Relaxed surfaces of Ta2C (P-31m)

Miller indices refer to the conventional cell with roughly a = 5.4 Å, c = 4.9 Å. A slab's termination, or an adsorbate's site, needn't be the most stable one. Unless it was free, the lattice is the bulk crystal's, which may come from another functional.

A (10-11) slab (12 C and 24 Ta atoms), relaxed in r2SCAN:
36
Lattice="5.4049 0 0 2.7025 6.7807 0 0 0 27.8698" pbc="T T F"
Ta 7.18 6.522 7.67
C 2.699 0.659 8.147
Ta 3.679 2.608 8.21
C 5.466 3.508 8.739
Ta 4.599 5.485 8.687
Ta 0.95 1.554 9.096
C 2.746 6.369 9.447
Ta 1.824 4.357 9.623
Ta 3.628 0.49 10.307
Ta 4.477 3.288 10.861
Ta 3.582 6.205 11.389
C 2.703 4.225 11.659
Ta 1.78 2.267 11.936
C 2.702 0.304 12.252
Ta 6.328 5.119 12.539
C 5.407 3.166 12.801
Ta 4.529 1.195 13.086
Ta 3.612 4.073 13.644
Ta 1.793 0.112 14.226
Ta 6.281 2.991 14.784
C 5.403 1.02 15.069
Ta 7.185 5.848 15.33
C 2.703 3.882 15.618
Ta 3.625 1.919 15.934
C 5.404 6.742 16.211
Ta 4.526 4.762 16.481
Ta 0.928 0.898 17.009
Ta 1.777 3.696 17.563
Ta 6.284 6.61 18.247
C 5.362 4.598 18.422
Ta 4.454 2.632 18.774
C 5.344 0.678 19.131
Ta 3.509 5.482 19.183
Ta 1.726 1.578 19.66
C 2.706 3.527 19.723
Ta 6.332 4.445 20.199

A (11-21) slab (30 C and 60 Ta atoms), relaxed in r2SCAN:
90
Lattice="7.2994 0 0 -2.5923 14.3668 0 0 0 26.7354" pbc="T T F"
C -2.537 14.306 7.82
C -0.931 10.881 8.441
C 1.05 13.3 8.418
C 0.4 3.82 8.464
C 2.394 6.184 8.511
Ta -1.062 13.025 8.474
Ta 0.261 5.958 8.575
Ta 2.183 8.317 8.568
Ta 4.233 10.663 8.61
Ta 3.422 1.057 8.67
Ta 5.583 3.72 8.657
Ta 0.562 1.674 8.803
Ta 3.165 13.5 8.813
Ta 4.515 6.369 8.874
Ta -0.7 8.79 8.893
Ta 1.169 11.172 8.946
Ta 2.5 4.066 8.968
C 4.026 2.752 9.782
C 2.705 9.929 9.851
Ta 5.531 1.49 10.789
Ta 0.218 3.914 10.808
Ta 2.198 6.305 10.825
Ta -1.107 11.077 10.796
Ta 0.894 13.474 10.781
Ta 4.22 8.665 10.859
C 0.384 1.723 10.955
C 4.37 6.507 10.997
C -0.92 8.901 11.008
C 3.083 13.691 10.958
Ta 2.525 1.924 11.203
Ta 4.557 4.356 11.218
Ta -0.773 6.734 11.21
Ta 1.232 9.097 11.223
Ta 3.264 11.543 11.201
Ta -2.054 13.922 11.201
C 0.708 5.512 12.218
C -0.592 12.691 12.179
Ta 0.19 1.895 13.141
Ta 2.868 13.844 13.126
Ta 2.193 4.264 13.215
Ta 4.166 6.653 13.169
Ta -1.099 9.09 13.162
Ta 0.899 11.45 13.193
C 2.354 2.099 13.358
C 4.354 4.495 13.377
C 1.058 9.283 13.38
C 3.058 11.678 13.356
Ta 4.515 2.33 13.521
Ta 3.217 9.511 13.543
Ta -0.781 4.699 13.595
Ta 1.248 7.117 13.609
Ta -2.084 11.871 13.573
Ta -0.05 14.308 13.567
C 6 1.083 14.518
C 4.708 8.27 14.557
Ta 2.151 2.239 15.517
Ta 4.183 4.67 15.533
Ta -1.13 7.039 15.535
Ta 0.852 9.418 15.534
Ta 2.884 11.864 15.513
Ta -2.411 14.227 15.525
C 2.338 0.088 15.738
C 5.036 12.06 15.727
C 6.325 4.871 15.78
C 1.033 7.27 15.777
Ta 4.51 0.289 15.91
Ta 6.49 2.68 15.928
Ta 1.177 5.104 15.946
Ta 5.223 9.884 15.939
Ta -0.104 12.296 15.876
Ta 3.222 7.487 15.954
C 1.411 11.032 16.884
C 2.682 3.842 16.953
Ta 4.208 2.528 17.768
Ta 2.947 9.789 17.789
Ta 4.815 12.171 17.842
Ta 2.193 0.225 17.861
Ta 6.146 4.92 17.932
Ta 0.95 7.461 17.922
Ta 1.125 2.874 18.078
Ta 3.286 5.538 18.065
Ta -0.117 10.298 18.126
C 4.314 0.411 18.224
Ta 6.447 0.636 18.161
Ta 1.933 12.644 18.167
C 6.309 2.774 18.272
C 3.066 7.661 18.318
Ta 5.178 7.936 18.262
C 5.047 10.08 18.295
C -0.647 6.655 18.915

A (10-10) slab (18 C and 36 Ta atoms), relaxed in r2SCAN:
54
Lattice="5.4049 0 0 0 9.8118 0 0 0 28.9424" pbc="T T F"
C 0 4.906 7.51
Ta 3.697 3.813 7.669
Ta 1.708 5.999 7.669
C 2.682 2.413 8.922
C 2.723 7.399 8.922
Ta 0.953 3.665 9.059
Ta 4.451 6.147 9.059
Ta 4.42 1.252 9.152
Ta 0.985 8.56 9.152
Ta 1.804 1.197 10.512
Ta 3.601 8.615 10.512
C 0.01 2.44 10.567
Ta 3.613 3.705 10.607
Ta 1.792 6.107 10.607
C 5.394 7.371 10.567
C 2.702 0 12.127
Ta 4.521 1.208 12.138
Ta 0.857 3.688 12.123
Ta 4.547 6.124 12.123
Ta 0.884 8.603 12.138
C 2.702 4.906 12.152
Ta 1.794 1.21 13.713
C 0.005 2.449 13.692
Ta 3.614 3.693 13.711
Ta 1.791 6.119 13.711
C 5.4 7.362 13.692
Ta 3.611 8.601 13.713
Ta 4.493 1.213 15.232
Ta 0.909 3.696 15.229
Ta 4.496 6.116 15.229
Ta 0.912 8.599 15.232
C 2.698 2.456 15.25
C 2.707 7.355 15.25
C 0 0 16.791
Ta 1.845 1.218 16.82
Ta 3.586 3.697 16.804
C 0 4.906 16.815
Ta 1.819 6.114 16.804
Ta 3.56 8.593 16.82
Ta 4.495 1.201 18.335
Ta 0.91 8.611 18.335
C 2.692 2.465 18.375
Ta 0.899 3.709 18.431
Ta 4.506 6.103 18.431
C 2.713 7.346 18.375
Ta 3.687 3.654 19.791
Ta 1.718 6.158 19.791
Ta 1.749 1.241 19.883
Ta 3.656 8.571 19.883
C 0.021 2.493 20.021
C 5.384 7.319 20.021
Ta 4.411 1.093 21.273
Ta 0.994 8.719 21.273
C 2.702 0 21.432

A (0001) slab (9 C and 18 Ta atoms), relaxed in r2SCAN with the first 9 atoms held:
27
Lattice="5.4049 0 0 -2.7025 4.6808 0 0 0 28.4051" pbc="T T F"
C 0 0 12.356
Ta 1.827 0 13.568
Ta -0.913 1.582 13.568
Ta 1.789 3.099 13.568
C 2.702 1.56 14.809
C 0 3.121 14.809
Ta 3.578 0 16.049
Ta 0.913 1.582 16.049
Ta -1.789 3.099 16.049
C 0 0 7.742
Ta 1.797 0 8.688
Ta -0.898 1.556 8.688
Ta 1.804 3.125 8.688
C 2.702 1.56 9.94
C 0 3.121 9.94
Ta 3.581 0 11.121
Ta 0.912 1.58 11.121
Ta -1.79 3.101 11.121
C 0 0 17.269
Ta 1.829 0 18.486
Ta -0.914 1.584 18.486
Ta 1.788 3.097 18.486
C 2.702 1.56 19.73
C 0 3.121 19.73
Ta 3.606 0 20.912
Ta 0.899 1.558 20.912
Ta -1.803 3.123 20.912

A (11-22) slab (18 C and 36 Ta atoms), relaxed in r2SCAN:
54
Lattice="7.2994 0 0 0 9.3616 0 0 0 24.6412" pbc="T T F"
Ta 5.434 0 7.643
C 6.964 1.548 7.64
C 6.964 7.813 7.64
Ta 5.495 3.143 7.68
Ta 5.495 6.219 7.68
C 3.3 0 7.834
Ta 1.102 0 8.143
Ta 1.056 3.078 8.218
Ta 1.056 6.284 8.218
Ta 3.384 1.598 9.211
Ta 3.384 7.764 9.211
Ta 3.454 4.681 9.257
C 1.285 4.681 9.581
C 4.936 3.114 9.658
C 4.936 6.248 9.658
Ta 6.422 1.545 9.912
Ta 6.422 7.817 9.912
Ta 6.432 4.681 9.952
Ta 1.449 0 11.058
Ta 1.437 3.103 11.117
Ta 1.437 6.259 11.117
C 6.583 0 11.426
C 2.935 1.555 11.386
C 2.935 7.807 11.386
Ta 4.402 0 11.719
Ta 4.45 3.092 11.723
Ta 4.45 6.27 11.723
Ta 6.738 1.589 12.918
Ta 6.786 4.681 12.922
Ta 6.738 7.773 12.918
C 4.604 4.681 13.215
C 0.953 3.126 13.255
C 0.953 6.235 13.255
Ta 2.451 1.578 13.525
Ta 2.451 7.784 13.525
Ta 2.439 4.681 13.583
Ta 4.756 0 14.689
Ta 4.766 3.136 14.729
Ta 4.766 6.225 14.729
C 6.251 1.567 14.983
C 6.251 7.795 14.983
C 2.604 0 15.06
Ta 0.434 0 15.385
Ta 0.504 3.083 15.43
Ta 0.504 6.278 15.43
Ta 2.832 1.603 16.423
Ta 2.832 7.759 16.423
Ta 2.786 4.681 16.498
C 0.589 4.681 16.807
Ta 5.692 1.538 16.961
C 4.223 3.132 17.001
Ta 5.754 4.681 16.999
C 4.223 6.229 17.001
Ta 5.692 7.824 16.961

A (20-21) slab (15 C and 30 Ta atoms), relaxed in r2SCAN:
45
Lattice="5.4049 0 0 2.7025 10.8711 0 0 0 25.1608" pbc="T T F"
Ta 4.463 10.697 7.716
C 5.341 0.742 7.981
Ta 3.676 7.79 8.116
Ta 4.343 4.846 8.326
C 5.456 8.865 8.27
Ta 3.717 1.886 8.615
C 2.641 5.952 8.568
Ta 7.239 9.887 8.907
Ta 6.329 7.076 9.233
Ta 1.898 4.242 9.673
Ta 0.93 1.29 9.894
C 5.427 5.281 10.08
C 2.716 2.397 10.438
Ta 4.473 9.266 10.369
Ta 3.606 6.379 10.671
C 2.712 10.385 10.842
Ta 4.563 3.481 10.962
Ta 3.634 0.625 11.366
Ta 7.185 8.595 11.707
Ta 6.271 5.75 12.033
C 5.4 9.739 12.254
Ta 1.801 2.802 12.397
C 2.702 6.84 12.58
Ta 0.901 0.008 12.763
C 5.409 3.942 12.907
Ta 4.538 7.93 13.127
Ta 3.625 5.086 13.454
Ta 4.473 2.185 13.795
Ta 6.247 10.199 14.199
C 2.693 3.296 14.319
Ta 7.204 7.302 14.49
C 5.391 0.413 14.723
Ta 6.337 4.414 14.792
C 5.383 8.4 15.08
Ta 1.773 1.519 15.266
Ta 3.507 9.439 15.488
Ta 4.481 6.605 15.927
Ta 3.571 3.793 16.254
Ta 4.39 0.924 16.546
C 2.764 7.728 16.593
Ta 6.467 8.834 16.835
C 5.354 4.816 16.891
Ta 1.729 5.891 17.044
C 2.766 2.068 17.18
Ta 0.942 2.983 17.445

A (21-31) slab (21 C and 42 Ta atoms), relaxed in r2SCAN with the first 24 atoms held:
63
Lattice="7.2994 0 0 2.706 10.2169 0 0 0 26.2477" pbc="T T F"
Ta 2.539 1.359 11.062
Ta 6.198 8.71 11.364
C 8.357 8.972 11.475
Ta 3.216 9.215 11.624
C 6.003 2.699 11.752
Ta 4.197 6.4 11.88
C 6.356 6.643 12.03
Ta 8.514 6.905 12.141
Ta 2.168 4.039 12.443
Ta 6.541 4.588 12.726
Ta 7.495 1.722 13.028
C 2.354 1.984 13.139
Ta 4.512 2.227 13.289
C 2.706 5.928 13.417
Ta 8.199 9.629 13.545
C 3.058 9.872 13.694
Ta 5.217 10.134 13.805
Ta 6.171 7.268 14.107
Ta 3.244 7.817 14.39
Ta 4.197 4.951 14.693
C 6.356 5.213 14.804
Ta 8.514 5.456 14.953
C 6.708 9.157 15.081
Ta 2.196 2.641 15.209
Ta 7.494 4.633 7.665
Ta 4.639 4.814 7.889
C 7.679 2.518 8.015
Ta 5.533 2.299 8.138
Ta 2.494 2.747 8.342
C 8.021 6.485 8.481
C 5.659 0.18 8.551
Ta 3.539 0.105 8.711
Ta 0.466 0.548 8.955
Ta 4.074 7.818 9.315
Ta 8.528 8.356 9.351
Ta 2.202 5.478 9.678
C 4.354 5.742 9.773
Ta 6.5 6.018 9.95
C 4.707 9.696 10.055
Ta 7.469 3.183 10.239
C 2.344 3.402 10.364
Ta 4.497 3.703 10.573
Ta 5.483 0.829 10.772
C 4.337 2.901 15.385
Ta 6.485 3.148 15.478
Ta 0.148 0.273 15.758
Ta 4.501 0.815 16.047
Ta 8.188 8.147 16.406
C 3.063 8.444 16.494
Ta 5.255 8.699 16.618
C 0.676 2.169 16.744
Ta 6.25 5.849 16.866
Ta 3.178 6.377 17.14
C 8.352 6.124 17.197
Ta 4.162 3.457 17.489
Ta 1.279 4.045 17.504
Ta 2.225 1.175 17.846
Ta 6.464 1.523 18.107
C 4.693 5.361 18.086
C 4.336 1.457 18.302
Ta 3.02 9.182 18.461
C 5.053 9.395 18.693
Ta 7.111 9.636 18.655

A (2-1-12) slab (18 C and 36 Ta atoms), relaxed in r2SCAN:
54
Lattice="7.2994 0 0 0 9.3616 0 0 0 24.6001" pbc="T T F"
Ta 7.082 3.104 7.648
C 1.353 4.681 7.571
Ta 7.082 6.258 7.648
Ta 7.286 0 7.661
C 4.989 3.027 7.801
C 4.989 6.335 7.801
Ta 2.836 3.181 8.128
Ta 2.836 6.18 8.128
Ta 2.633 0 8.17
Ta 5.065 4.681 9.18
Ta 5.064 1.526 9.262
Ta 5.064 7.836 9.262
C 6.605 0 9.619
C 2.913 1.542 9.559
C 2.913 7.82 9.559
Ta 0.757 1.601 9.886
Ta 0.758 4.681 9.885
Ta 0.757 7.761 9.886
Ta 3.095 0 11.114
Ta 3.105 3.095 11.076
Ta 3.105 6.267 11.076
C 4.601 4.681 11.346
C 0.948 3.134 11.403
C 0.948 6.228 11.403
Ta 6.04 0 11.691
Ta 6.077 3.101 11.661
Ta 6.077 6.26 11.661
Ta 1.109 1.58 12.939
Ta 1.146 4.681 12.909
Ta 1.109 7.782 12.939
C 6.238 1.547 13.198
C 6.238 7.815 13.198
C 2.584 0 13.254
Ta 4.08 1.586 13.524
Ta 4.09 4.681 13.486
Ta 4.08 7.776 13.524
Ta 6.427 0 14.716
Ta 6.429 3.08 14.715
Ta 6.429 6.282 14.715
C 4.273 3.139 15.041
C 0.58 4.681 14.981
C 4.273 6.223 15.041
Ta 2.122 3.155 15.338
Ta 2.122 6.207 15.338
Ta 2.12 0 15.42
Ta 4.553 4.681 16.43
Ta 4.35 1.499 16.473
Ta 4.35 7.862 16.473
C 2.197 1.654 16.8
C 2.197 7.708 16.8
Ta 7.199 4.681 16.939
C 5.833 0 17.029
Ta 0.104 1.577 16.952
Ta 0.104 7.785 16.952
